Relaxed structures from a DFT study of these cases:
- Ti on In's site with added H near the interface of amorphous Al2O3 on bixbyite In2O3(001)
- Ti on In's site near the interface of amorphous Al2O3 on bixbyite In2O3(001)

They can include metastable forms and reference structures, such as a clean host or a free molecule. Learned potentials proposed many of the starting structures, and made any amorphous part.

A periodic cell (Al44HIn47O138Ti, charge +2), relaxed in r2SCAN:
231
Lattice="10.1571 0 0 0 10.1571 0 0 0 26.5713" pbc="T T T"
O 6.492 4.032 0.13
O 1.973 4.543 0.282
O 3.881 9.49 0.348
In 2.685 7.785 0.936
In 7.881 2.706 1.11
In 0.083 4.981 1.065
In 7.598 7.767 1.124
In 0.217 9.844 1.052
In 5.296 0.588 1.239
In 2.708 2.797 1.223
In 5.345 5.44 1.243
O 9.32 1.25 2.103
O 1.192 6.447 2.146
O 6.311 9.11 2.133
O 4.202 4.049 2.24
O 4.004 6.804 2.33
O 1.716 9.18 2.416
O 3.665 1.351 2.55
O 8.747 4.144 2.49
O 6.79 6.35 2.525
O 9.069 8.666 2.47
O 6.508 1.754 2.631
O 1.383 3.632 2.689
In 7.827 0.132 3.307
In 2.652 5.256 3.295
In 0.475 7.775 3.637
In 5.515 7.771 3.645
In 9.976 2.684 3.667
In 4.913 2.688 3.753
In 2.655 0.171 3.977
In 7.788 5.236 4.048
O 6.432 3.695 4.837
O 9.109 6.819 4.83
O 4.006 8.739 4.752
O 8.736 1.277 4.88
O 1.339 1.72 4.857
O 3.644 4.154 4.926
O 1.73 6.357 4.886
O 6.793 9.207 4.858
O 6.318 6.454 5.247
O 1.246 9.121 5.217
O 4.089 1.354 5.292
O 9.206 4.038 5.28
In 0.143 0.506 6.21
In 2.677 2.721 6.222
In 7.763 2.697 6.209
In 5.205 4.918 6.224
In 0.163 5.591 6.204
In 2.677 7.788 6.187
In 7.75 7.795 6.192
In 5.228 9.975 6.178
O 6.325 1.363 7.194
O 4.093 6.451 7.208
O 9.179 9.137 7.192
O 1.253 4.064 7.273
O 3.648 9.214 7.536
O 1.692 1.307 7.614
O 6.782 4.127 7.564
O 8.739 6.376 7.609
O 1.34 6.831 7.643
O 6.419 8.757 7.631
O 9.083 1.742 7.674
O 3.985 3.687 7.715
In 7.742 0.164 8.399
In 2.656 5.273 8.437
In 5.552 2.703 8.74
In 4.878 7.8 8.725
In 9.956 7.789 8.722
In 0.456 2.721 8.751
In 2.695 0.179 9.07
In 7.745 5.256 9.073
O 3.995 1.752 9.932
O 9.15 3.733 9.941
O 6.448 6.841 9.858
O 1.343 8.758 9.858
O 8.718 9.153 9.949
O 6.795 1.293 9.96
O 3.644 6.377 9.959
O 1.53 4.307 10.128
O 6.349 4.085 10.292
O 4.09 9.158 10.303
O 1.207 1.408 10.393
O 9.295 6.361 10.455
In 5.192 0.538 11.313
In 2.685 2.704 11.347
In 7.732 2.792 11.252
Ti 0.096 4.955 11.283
In 5.232 5.618 11.273
In 2.697 7.81 11.266
In 7.698 7.82 11.326
In 0.146 9.883 11.265
H 10.13 2.017 11.638
O 9.443 1.61 12.209
O 4.141 4.027 12.155
O 1.118 6.355 12.266
O 6.221 9.126 12.267
O 8.891 4.297 12.512
O 6.774 6.368 12.608
O 1.677 9.128 12.644
O 6.521 1.82 12.652
O 1.297 3.683 12.685
O 3.979 6.852 12.678
O 9.047 8.914 12.695
O 3.642 1.299 12.825
In 2.691 5.261 13.358
In 7.508 0.089 13.561
In 0.394 7.724 13.807
In 4.915 2.73 13.878
In 10.09 2.811 14.037
In 5.447 7.69 13.979
In 7.848 5.327 14.135
In 2.569 0.045 14.274
O 3.737 4.2 14.777
O 8.89 7.005 14.82
O 6.903 8.883 14.959
O 4.137 9.023 14.997
O 5.847 1.182 15.145
O 8.686 1.163 15.09
O 1.08 1.393 15.066
O 6.692 3.569 15.057
O 6.076 6.104 15.25
O 2.083 6.295 15.187
O 9.285 4.202 15.324
O 1.107 8.909 15.418
Al 7.261 2.015 15.765
Al 8.006 8.045 15.982
Al 0.012 0.149 16.091
Al 4.796 0.11 16.083
O 3.375 1.178 16.209
Al 6.051 4.727 16.297
Al 3.029 4.893 16.265
O 1.546 3.846 16.351
Al 1.942 2.083 16.738
Al 0.015 4.769 16.744
Al 1.66 7.28 16.665
O 9.134 9.074 16.905
O 4.618 4.074 17.086
O 0.077 6.506 17.162
O 7.49 4.842 17.398
O 7.088 7.557 17.378
O 0.649 1.067 17.516
O 7.3 2.047 17.516
O 2.817 6.091 17.598
O 5.589 9.871 17.569
O 1.456 8.488 18.004
O 9.766 3.913 18.315
O 2.454 2.799 18.427
Al 7.61 6.279 18.439
Al 9.859 8.139 18.376
Al 8.006 3.413 18.453
Al 4.181 3.202 18.559
Al 5.864 8.269 18.589
Al 6.504 0.802 18.707
O 4.136 7.963 18.93
Al 0.764 0.702 19.274
O 5.006 1.8 19.348
Al 2.609 8.71 19.334
Al 1.104 3.588 19.361
Al 3.332 6.201 19.385
O 6.222 6.594 19.414
O 8.925 6.941 19.459
O 4.288 4.569 19.643
O 6.817 9.407 19.6
O 9.737 9.542 19.595
O 2.469 0.267 19.733
O 6.923 3.925 19.714
O 7.723 1.476 19.979
O 0.318 2.191 20.165
O 1.884 4.896 20.227
O 2.105 7.329 20.285
Al 5.947 5.332 20.618
Al 8.238 9.84 20.659
Al 3.95 1.012 20.768
Al 6.51 2.579 20.915
O 4.295 6.268 21.209
Al 8.586 6.788 21.273
Al 3.712 4.245 21.422
O 3.115 2.483 21.492
Al 9.302 2.282 21.583
Al 1.675 6.176 21.64
O 5.563 1.23 21.716
O 7.324 5.682 21.742
O 5.463 3.949 21.787
O 7.912 8.379 21.795
O 3.752 9.506 21.759
O 9.18 0.548 22.003
O 10.07 6.122 22.009
O 7.785 2.958 22.091
Al 4.007 7.727 22.194
O 0.178 3.403 22.507
O 2.512 4.685 22.678
Al 1.856 2.869 22.823
O 1.503 0.986 22.936
O 2.414 7.365 22.854
Al 6.962 4.239 23.091
Al 2.946 0.006 23.194
Al 6.96 8.303 23.343
Al 0.015 0.088 23.394
Al 9.979 4.964 23.413
Al 5.747 1.195 23.469
O 5.236 7.746 23.486
O 0.125 8.585 23.95
O 6.917 10.032 23.975
O 4.121 0.94 24.108
O 6.187 2.737 24.158
O 8.453 4.673 24.174
O 6.14 5.395 24.172
O 7.967 7.383 24.435
Al 1.772 7.719 24.533
O 1.679 3.171 24.606
O 0.874 5.891 24.568
O 2.513 9.365 24.652
O 9.504 1.072 24.773
Al 4.85 6.375 24.886
Al 2.347 4.892 25.166
O 4.128 4.602 25.318
Al 7.509 5.803 25.259
Al 7.938 0.368 25.37
O 3.151 6.826 25.446
Al 9.466 7.785 25.391
Al 0.482 2.266 25.568
Al 5.289 3.283 25.569
Al 3.244 0.487 25.741
O 6.038 6.749 26.291
O 0.892 8.091 26.328
O 8.625 9.162 26.306
O 4.236 2.021 26.43
O 1.605 1.185 26.526
O 6.959 1.182 26.523
O 8.805 6.351 26.545
O 9.607 3.235 26.566

A periodic cell (Al44HIn47O138Ti, charge +2), relaxed in r2SCAN:
231
Lattice="10.1571 0 0 0 10.1571 0 0 0 26.5713" pbc="T T T"
O 9.608 3.232 0
O 6.491 4.025 0.141
O 1.971 4.541 0.294
O 3.879 9.487 0.357
In 2.685 7.781 0.938
In 7.884 2.701 1.116
In 0.077 4.981 1.063
In 7.596 7.764 1.122
In 0.218 9.842 1.051
In 5.297 0.584 1.244
In 2.706 2.791 1.227
In 5.341 5.434 1.241
O 9.327 1.248 2.112
O 6.312 9.105 2.137
O 4.2 4.043 2.245
O 1.19 6.439 2.155
O 4.002 6.797 2.333
O 1.714 9.178 2.425
O 8.754 4.139 2.498
O 6.791 6.342 2.526
O 9.069 8.662 2.47
O 3.663 1.345 2.561
O 6.508 1.747 2.639
O 1.392 3.614 2.708
In 7.833 0.126 3.306
In 2.652 5.247 3.297
In 0.476 7.776 3.636
In 5.521 7.76 3.643
In 9.98 2.68 3.683
In 4.912 2.684 3.755
In 2.656 0.166 3.986
In 7.791 5.231 4.05
O 4.014 8.733 4.745
O 6.434 3.687 4.836
O 9.111 6.821 4.83
O 8.74 1.269 4.885
O 1.341 1.714 4.902
O 3.651 4.149 4.934
O 1.73 6.353 4.889
O 6.808 9.194 4.858
O 1.252 9.118 5.232
O 4.089 1.346 5.304
O 9.204 4.038 5.292
O 6.324 6.447 5.252
In 0.138 0.497 6.228
In 2.694 2.717 6.237
In 7.755 2.688 6.208
In 5.216 4.906 6.229
In 0.159 5.607 6.207
In 2.69 7.769 6.175
In 7.758 7.784 6.204
In 5.252 9.966 6.164
O 6.322 1.355 7.201
O 1.275 4.086 7.237
O 4.1 6.435 7.209
O 9.18 9.135 7.209
O 3.681 9.184 7.503
O 6.783 4.116 7.569
O 8.751 6.372 7.618
O 6.428 8.746 7.632
O 1.682 1.32 7.708
O 9.079 1.74 7.669
O 3.99 3.674 7.732
O 1.352 6.851 7.666
In 7.735 0.156 8.419
In 2.666 5.278 8.447
In 0.426 2.794 8.694
In 4.905 7.769 8.725
In 9.967 7.803 8.749
In 5.551 2.695 8.765
In 2.766 0.118 9.017
In 7.754 5.233 9.084
O 3.912 1.726 9.943
O 9.145 3.72 9.94
O 6.46 6.813 9.855
O 1.343 8.873 9.883
O 6.753 1.277 9.957
O 3.646 6.387 9.966
O 8.712 9.147 9.965
O 1.54 4.282 10.095
O 6.359 4.058 10.309
O 4.118 9.143 10.292
O 9.32 6.351 10.434
O 0.973 1.569 10.558
H 0.327 1.989 11.169
In 7.752 2.73 11.282
Ti 0.1 4.944 11.291
In 5.247 5.615 11.287
In 2.699 7.828 11.281
In 7.705 7.784 11.333
In 5.171 0.535 11.355
In 2.717 2.754 11.372
In 0.08 9.857 11.369
O 4.144 4.057 12.175
O 1.143 6.344 12.238
O 6.268 9.141 12.253
O 9.192 1.414 12.352
O 8.895 4.294 12.486
O 6.419 1.842 12.646
O 6.783 6.348 12.614
O 1.286 3.683 12.67
O 3.996 6.877 12.681
O 9.071 8.738 12.712
O 1.676 9.12 12.667
O 3.597 1.313 12.831
In 2.696 5.282 13.367
In 7.634 0.138 13.481
In 4.902 2.728 13.91
In 10.027 2.729 13.949
In 0.425 7.656 13.867
In 5.485 7.732 13.973
In 7.856 5.316 14.15
In 2.549 0.046 14.301
O 3.741 4.231 14.785
O 8.89 6.974 14.876
O 6.961 8.94 14.904
O 4.146 9.034 14.999
O 1.062 1.407 15.068
O 6.705 3.571 15.072
O 8.678 1.14 15.179
O 5.814 1.213 15.18
O 6.066 6.115 15.24
O 2.021 6.331 15.157
O 9.322 4.176 15.276
O 1.091 8.925 15.44
Al 7.246 2.002 15.791
Al 7.998 8.071 15.975
Al 4.78 0.124 16.095
Al 10.136 0.167 16.107
O 3.349 1.176 16.219
Al 6.047 4.74 16.291
Al 3.041 4.883 16.287
O 1.561 3.862 16.371
Al 1.919 2.09 16.734
Al 0.015 4.766 16.713
Al 1.654 7.291 16.675
O 9.129 9.068 16.931
O 4.621 4.071 17.091
O 0.092 6.494 17.18
O 7.489 4.858 17.389
O 7.061 7.572 17.359
O 0.638 1.075 17.528
O 7.286 2.057 17.543
O 2.841 6.116 17.577
O 5.579 9.881 17.578
O 1.457 8.493 18.018
O 9.761 3.912 18.296
O 2.451 2.797 18.433
Al 8.003 3.436 18.442
Al 7.606 6.302 18.42
Al 9.861 8.146 18.387
Al 4.178 3.197 18.563
Al 5.856 8.276 18.587
Al 6.503 0.803 18.719
O 4.133 7.971 18.944
Al 0.76 0.71 19.282
Al 1.095 3.595 19.349
Al 2.605 8.718 19.346
O 5.005 1.803 19.362
Al 3.337 6.21 19.383
O 6.219 6.592 19.404
O 8.915 6.95 19.457
O 4.285 4.571 19.642
O 6.818 9.401 19.601
O 9.741 9.545 19.611
O 2.465 0.273 19.747
O 6.925 3.922 19.717
O 7.717 1.461 20.007
O 0.311 2.202 20.168
O 1.877 4.902 20.218
O 2.106 7.331 20.291
Al 5.949 5.331 20.611
Al 8.236 9.842 20.665
Al 3.945 1.016 20.775
Al 6.507 2.576 20.919
O 4.297 6.268 21.209
Al 8.58 6.79 21.27
Al 3.711 4.248 21.422
O 3.113 2.486 21.501
Al 9.295 2.283 21.584
Al 1.671 6.174 21.636
O 5.556 1.231 21.726
O 7.319 5.685 21.744
O 5.462 3.95 21.787
O 7.909 8.38 21.801
O 3.75 9.505 21.766
O 9.18 0.549 22.013
O 10.066 6.123 22.01
O 7.78 2.96 22.098
Al 4.004 7.725 22.195
O 0.173 3.4 22.517
O 2.505 4.687 22.674
Al 1.853 2.871 22.825
O 1.505 0.987 22.948
O 2.412 7.361 22.858
Al 6.957 4.243 23.089
Al 2.947 0.004 23.201
Al 6.956 8.303 23.346
Al 0.017 0.088 23.399
Al 9.976 4.965 23.413
Al 5.745 1.195 23.475
O 5.232 7.744 23.492
O 0.127 8.584 23.957
O 6.914 10.031 23.982
O 4.121 0.936 24.12
O 6.184 2.737 24.166
O 8.45 4.676 24.175
O 6.135 5.393 24.178
O 7.964 7.385 24.441
Al 1.771 7.716 24.532
O 1.683 3.173 24.612
O 0.87 5.89 24.575
O 2.514 9.36 24.659
O 9.505 1.069 24.782
Al 4.848 6.377 24.889
Al 2.344 4.892 25.176
O 4.127 4.602 25.334
Al 7.507 5.804 25.258
Al 7.938 0.365 25.374
Al 9.466 7.784 25.393
O 3.148 6.823 25.452
Al 0.483 2.265 25.569
Al 5.287 3.28 25.576
Al 3.244 0.483 25.746
O 6.037 6.748 26.295
O 0.89 8.089 26.338
O 8.625 9.159 26.31
O 4.237 2.017 26.44
O 1.605 1.184 26.531
O 6.963 1.176 26.533
O 8.804 6.348 26.547

A periodic cell (Al44HIn47O138Ti, charge +2), relaxed in r2SCAN:
231
Lattice="10.1571 0 0 0 10.1571 0 0 0 26.5713" pbc="T T T"
O 6.5 4.045 0.126
O 1.977 4.549 0.284
O 3.887 9.496 0.349
In 2.692 7.79 0.927
In 0.222 9.848 1.044
In 7.889 2.715 1.103
In 0.086 4.992 1.056
In 7.598 7.774 1.122
In 5.304 0.596 1.233
In 2.714 2.803 1.22
In 5.348 5.45 1.24
O 9.33 1.257 2.099
O 1.198 6.451 2.143
O 6.315 9.118 2.136
O 4.211 4.055 2.234
O 4.008 6.813 2.332
O 1.724 9.186 2.41
O 3.678 1.359 2.548
O 8.756 4.152 2.491
O 6.794 6.357 2.528
O 9.073 8.673 2.467
O 6.522 1.764 2.626
O 1.396 3.637 2.692
In 7.836 0.14 3.298
In 2.661 5.264 3.285
In 0.485 7.783 3.625
In 5.52 7.778 3.646
In 4.936 2.697 3.74
In 9.988 2.69 3.661
In 2.672 0.171 3.967
In 7.798 5.245 4.048
O 1.357 1.72 4.845
O 6.447 3.7 4.846
O 9.118 6.833 4.821
O 4.018 8.746 4.761
O 8.749 1.283 4.874
O 3.667 4.164 4.914
O 1.744 6.365 4.88
O 6.8 9.223 4.856
O 1.256 9.12 5.209
O 4.123 1.357 5.28
O 9.216 4.048 5.281
O 6.329 6.464 5.251
In 0.153 0.503 6.189
In 2.721 2.719 6.191
In 7.78 2.698 6.209
In 5.213 4.924 6.22
In 0.175 5.607 6.187
In 2.686 7.792 6.185
In 7.761 7.825 6.18
In 5.242 9.982 6.193
O 6.354 1.37 7.209
O 1.296 4.074 7.224
O 4.102 6.454 7.213
O 9.188 9.16 7.201
O 3.645 9.218 7.545
O 1.751 1.276 7.569
O 6.799 4.13 7.576
O 8.736 6.406 7.583
O 1.341 6.831 7.64
O 6.423 8.762 7.639
O 9.117 1.769 7.672
O 4.014 3.685 7.716
In 7.757 0.171 8.434
In 2.673 5.277 8.443
In 0.58 2.688 8.653
In 4.854 7.825 8.734
In 9.969 7.797 8.727
In 5.568 2.689 8.769
In 7.63 5.381 9.022
In 2.682 0.159 9.101
O 3.994 1.75 9.943
O 6.399 6.877 9.878
O 1.314 8.751 9.901
O 6.776 1.282 9.988
O 3.642 6.379 9.971
O 8.713 9.106 9.958
O 1.528 4.286 10.078
O 9.406 3.201 10.277
O 6.451 4.102 10.3
O 9.251 6.108 10.338
O 4.073 9.152 10.324
O 1.234 1.363 10.375
H 9.904 2.518 10.782
Ti 0.139 4.91 11.342
In 5.218 5.603 11.303
In 2.679 7.812 11.289
In 7.682 7.803 11.348
In 0.112 9.949 11.347
In 5.154 0.522 11.359
In 2.661 2.667 11.369
In 7.646 2.728 11.403
O 4.112 4.019 12.149
O 1.095 6.313 12.241
O 6.252 9.134 12.27
O 9.146 1.376 12.41
O 8.863 4.279 12.521
O 6.767 6.346 12.609
O 6.355 1.8 12.701
O 1.275 3.657 12.681
O 3.97 6.853 12.694
O 9.09 8.729 12.665
O 1.665 9.099 12.681
O 3.57 1.284 12.855
In 2.684 5.249 13.366
In 7.649 0.106 13.492
In 4.851 2.69 13.948
In 0.406 7.667 13.861
In 10.003 2.704 13.956
In 5.465 7.722 13.985
In 7.846 5.31 14.16
In 2.53 0.024 14.316
O 3.728 4.22 14.791
O 8.878 6.976 14.872
O 6.953 8.924 14.909
O 4.129 9.012 15.024
O 1.046 1.394 15.082
O 6.69 3.554 15.077
O 8.661 1.119 15.21
O 5.79 1.2 15.216
O 6.055 6.1 15.239
O 2.01 6.316 15.152
O 9.311 4.162 15.287
O 1.073 8.911 15.453
Al 7.228 1.988 15.805
Al 7.99 8.062 15.985
Al 4.757 0.107 16.118
Al 10.118 0.162 16.124
O 3.33 1.163 16.229
Al 6.038 4.726 16.293
Al 3.026 4.879 16.29
O 1.552 3.853 16.377
Al 1.903 2.082 16.743
Al 0.005 4.756 16.718
Al 1.638 7.286 16.669
O 9.116 9.057 16.947
O 4.608 4.065 17.093
O 0.079 6.485 17.179
O 7.478 4.85 17.393
O 7.045 7.56 17.362
O 0.624 1.069 17.541
O 7.274 2.051 17.555
O 2.827 6.112 17.577
O 5.564 9.869 17.596
O 1.449 8.484 18.021
O 9.753 3.907 18.304
O 2.441 2.791 18.44
Al 7.994 3.43 18.447
Al 7.598 6.294 18.424
Al 9.856 8.138 18.396
Al 4.168 3.193 18.567
Al 5.849 8.268 18.597
Al 6.494 0.797 18.729
O 4.125 7.96 18.95
Al 0.754 0.705 19.293
Al 2.598 8.713 19.347
O 4.996 1.799 19.366
Al 1.087 3.591 19.355
Al 3.324 6.204 19.383
O 6.216 6.59 19.414
O 8.908 6.943 19.46
O 4.278 4.569 19.643
O 6.814 9.395 19.608
O 9.737 9.538 19.622
O 6.92 3.92 19.722
O 2.46 0.268 19.75
O 7.711 1.456 20.014
O 0.305 2.199 20.177
O 1.871 4.901 20.22
O 2.097 7.328 20.295
Al 5.943 5.328 20.616
Al 8.231 9.839 20.672
Al 3.94 1.015 20.777
Al 6.502 2.575 20.924
O 4.29 6.263 21.215
Al 8.575 6.787 21.273
Al 3.706 4.25 21.424
O 3.108 2.487 21.501
Al 9.289 2.281 21.59
Al 1.666 6.174 21.64
O 5.551 1.23 21.729
O 7.314 5.682 21.748
O 5.456 3.949 21.791
O 7.906 8.377 21.806
O 3.747 9.503 21.767
O 9.175 0.548 22.019
O 10.061 6.121 22.012
O 7.776 2.96 22.101
Al 4 7.724 22.195
O 0.168 3.399 22.522
O 2.499 4.688 22.677
Al 1.849 2.869 22.823
O 1.503 0.986 22.944
O 2.408 7.363 22.86
Al 6.955 4.245 23.091
Al 2.945 0.004 23.2
Al 6.954 8.303 23.349
Al 0.017 0.087 23.4
Al 9.972 4.965 23.415
Al 5.744 1.196 23.476
O 5.229 7.746 23.492
O 0.123 8.584 23.955
O 6.912 10.032 23.983
O 4.119 0.937 24.118
O 6.184 2.739 24.164
O 8.447 4.676 24.179
O 6.134 5.396 24.179
O 7.961 7.383 24.443
Al 1.767 7.72 24.534
O 1.686 3.171 24.609
O 0.868 5.891 24.575
O 2.507 9.366 24.66
O 9.508 1.071 24.783
Al 4.846 6.383 24.885
Al 2.344 4.893 25.165
O 4.125 4.61 25.323
Al 7.504 5.801 25.264
Al 7.94 0.369 25.371
Al 9.462 7.784 25.391
O 3.148 6.833 25.451
Al 0.486 2.268 25.567
Al 5.289 3.295 25.569
Al 3.246 0.491 25.742
O 6.035 6.76 26.293
O 0.887 8.092 26.334
O 8.623 9.163 26.308
O 4.242 2.029 26.433
O 1.61 1.19 26.53
O 6.968 1.186 26.527
O 8.803 6.352 26.55
O 9.615 3.241 26.565

A periodic cell (Al44HIn47O138Ti, charge +2), relaxed in r2SCAN:
231
Lattice="10.1571 0 0 0 10.1571 0 0 0 26.5713" pbc="T T T"
O 9.604 3.233 -0.002
O 6.486 4.03 0.135
O 1.969 4.55 0.283
O 3.875 9.489 0.351
In 2.679 7.784 0.934
In 7.876 2.704 1.109
In 0.077 4.983 1.061
In 7.591 7.765 1.123
In 0.212 9.841 1.052
In 5.292 0.587 1.236
In 2.703 2.799 1.218
In 5.338 5.439 1.242
O 9.314 1.246 2.105
O 6.305 9.107 2.134
O 4.194 4.049 2.241
O 1.18 6.446 2.153
O 3.996 6.803 2.332
O 1.708 9.177 2.419
O 3.659 1.349 2.548
O 8.742 4.143 2.493
O 6.785 6.348 2.529
O 9.061 8.66 2.478
O 6.503 1.749 2.632
O 1.377 3.631 2.685
In 7.821 0.127 3.307
In 2.642 5.254 3.292
In 0.468 7.774 3.644
In 5.51 7.768 3.643
In 4.906 2.683 3.748
In 9.971 2.686 3.662
In 2.651 0.168 3.973
In 7.785 5.233 4.05
O 1.337 1.725 4.848
O 6.425 3.691 4.828
O 4.002 8.735 4.753
O 8.733 1.276 4.879
O 3.632 4.148 4.924
O 1.723 6.352 4.892
O 9.104 6.814 4.854
O 6.785 9.202 4.86
O 1.244 9.121 5.22
O 4.084 1.35 5.291
O 9.2 4.038 5.288
O 6.313 6.448 5.252
In 0.145 0.52 6.2
In 2.674 2.715 6.225
In 7.754 2.686 6.198
In 5.19 4.908 6.213
In 0.162 5.585 6.219
In 2.678 7.783 6.184
In 7.735 7.788 6.197
In 5.218 9.969 6.181
O 6.322 1.354 7.189
O 4.092 6.442 7.21
O 9.163 9.155 7.16
O 1.254 4.066 7.287
O 6.762 4.106 7.542
O 3.639 9.205 7.543
O 1.689 1.296 7.601
O 1.345 6.835 7.647
O 6.412 8.747 7.634
O 9.076 1.76 7.69
O 3.986 3.678 7.715
O 8.748 6.386 7.665
In 7.735 0.165 8.399
In 2.667 5.266 8.447
In 5.546 2.682 8.749
In 4.874 7.791 8.728
In 9.982 7.866 8.674
In 0.466 2.709 8.763
In 7.702 5.212 9.035
In 2.679 0.167 9.082
O 6.474 6.806 9.843
O 3.998 1.733 9.927
O 1.323 8.764 9.908
O 8.716 9.159 9.932
O 6.803 1.288 9.953
O 9.179 3.84 9.952
O 3.653 6.373 9.968
O 1.583 4.221 10.13
O 6.375 4.051 10.299
O 4.109 9.154 10.303
O 1.224 1.388 10.365
O 9.48 6.459 10.536
H 10.05 6.993 11.12
In 5.184 0.554 11.332
In 7.777 2.721 11.275
In 5.244 5.585 11.285
In 2.722 7.837 11.287
In 7.638 7.861 11.307
In 0.115 9.996 11.329
In 2.68 2.647 11.361
Ti 0.196 4.735 11.37
O 4.095 4.029 12.15
O 1.127 6.3 12.262
O 6.244 9.159 12.265
O 9.156 1.397 12.38
O 8.88 4.233 12.505
O 6.411 1.851 12.633
O 6.796 6.355 12.588
O 9.1 8.742 12.629
O 1.26 3.662 12.678
O 4.008 6.865 12.68
O 1.678 9.113 12.67
O 3.597 1.291 12.841
In 2.72 5.276 13.369
In 7.646 0.143 13.469
In 0.416 7.686 13.85
In 4.901 2.717 13.895
In 9.985 2.685 13.967
In 5.489 7.73 13.977
In 7.86 5.315 14.138
In 2.554 0.03 14.304
O 3.742 4.208 14.784
O 8.895 6.979 14.857
O 6.983 8.934 14.884
O 4.152 9.019 15.011
O 1.063 1.392 15.068
O 6.708 3.561 15.068
O 8.677 1.136 15.195
O 5.811 1.202 15.174
O 6.073 6.103 15.223
O 2.059 6.314 15.168
O 9.327 4.178 15.269
O 1.095 8.912 15.444
Al 7.236 1.993 15.795
Al 8.007 8.067 15.97
Al 4.777 0.12 16.098
Al 10.142 0.16 16.116
O 3.346 1.165 16.222
Al 6.051 4.731 16.283
Al 3.038 4.887 16.281
O 1.563 3.855 16.369
Al 1.922 2.087 16.737
Al 0.018 4.76 16.71
Al 1.658 7.283 16.673
O 9.131 9.061 16.933
O 4.623 4.073 17.088
O 0.093 6.489 17.169
O 7.057 7.566 17.346
O 7.49 4.854 17.384
O 0.64 1.073 17.531
O 7.281 2.056 17.545
O 2.838 6.108 17.586
O 5.583 9.878 17.576
O 1.458 8.488 18.016
O 9.762 3.91 18.294
O 2.453 2.795 18.434
Al 8.002 3.435 18.44
Al 7.605 6.3 18.413
Al 9.864 8.142 18.388
Al 4.18 3.199 18.56
Al 5.856 8.274 18.584
Al 6.502 0.802 18.721
O 4.133 7.973 18.942
Al 0.76 0.709 19.285
Al 1.097 3.594 19.349
Al 2.605 8.716 19.345
O 5.003 1.802 19.36
Al 3.338 6.21 19.384
O 6.219 6.591 19.398
O 8.913 6.947 19.451
O 4.286 4.571 19.641
O 6.82 9.398 19.598
O 9.742 9.542 19.611
O 2.464 0.272 19.745
O 6.925 3.921 19.714
O 7.716 1.46 20.007
O 0.309 2.202 20.168
O 1.88 4.897 20.223
O 2.104 7.329 20.288
Al 5.946 5.33 20.607
Al 8.235 9.841 20.665
Al 3.943 1.017 20.773
Al 6.505 2.577 20.918
O 4.295 6.27 21.206
Al 8.578 6.79 21.266
Al 3.707 4.248 21.42
O 3.11 2.486 21.499
Al 9.292 2.283 21.583
Al 1.669 6.175 21.636
O 5.554 1.231 21.724
O 7.316 5.685 21.74
O 5.459 3.951 21.784
O 7.908 8.379 21.799
O 3.747 9.505 21.763
O 9.178 0.549 22.011
O 10.063 6.123 22.005
O 7.778 2.961 22.096
Al 4.002 7.726 22.193
O 0.17 3.402 22.514
O 2.506 4.688 22.678
Al 1.85 2.871 22.823
O 1.502 0.988 22.943
O 2.409 7.363 22.855
Al 6.953 4.244 23.087
Al 2.943 0.005 23.197
Al 6.954 8.303 23.343
Al 0.014 0.088 23.398
Al 9.971 4.966 23.409
Al 5.742 1.195 23.473
O 5.23 7.746 23.489
O 0.121 8.584 23.954
O 6.912 10.031 23.979
O 4.118 0.936 24.116
O 6.18 2.739 24.161
O 8.446 4.677 24.173
O 6.132 5.396 24.174
O 7.96 7.385 24.44
Al 1.766 7.718 24.53
O 1.677 3.172 24.609
O 0.865 5.892 24.569
O 2.506 9.363 24.655
O 9.501 1.07 24.779
Al 4.844 6.378 24.886
Al 2.34 4.894 25.165
O 4.122 4.605 25.325
Al 7.503 5.804 25.258
Al 7.935 0.365 25.372
O 3.144 6.827 25.447
Al 9.461 7.784 25.392
Al 0.478 2.266 25.567
Al 5.282 3.284 25.57
Al 3.238 0.486 25.743
O 6.032 6.75 26.294
O 0.884 8.089 26.333
O 8.62 9.16 26.311
O 4.231 2.022 26.433
O 1.6 1.185 26.529
O 6.956 1.178 26.526
O 8.799 6.349 26.547
